Relaxed surfaces of CuGeAsS (Pmn21)

Miller indices refer to the conventional cell with roughly a = 3.8 Å, b = 7.7 Å, c = 5.4 Å. A slab's termination, or an adsorbate's site, needn't be the most stable one. Unless it was free, the lattice is the bulk crystal's, which may come from another functional.

A (010) slab (4 As, 4 Cu, 4 Ge and 4 S atoms), relaxed in r2SCAN+rVV10:
16
Lattice="3.8319 0 0 0 5.4359 0 0 0 27.6716" pbc="T T F"
S 0 1.417 7.055
Cu 1.916 2.425 7.496
As 1.916 4.276 8.901
Ge 0 0.361 9.006
Ge 1.916 3.062 11.03
As 0 1.537 11.155
S 1.916 4.212 12.945
Cu 0 0.013 12.979
S 0 1.494 14.727
Cu 1.916 2.731 14.693
As 1.916 4.255 16.516
Ge 0 0.344 16.642
Ge 1.916 3.079 18.666
As 0 1.558 18.77
Cu 0 5.143 20.175
S 1.916 4.135 20.617
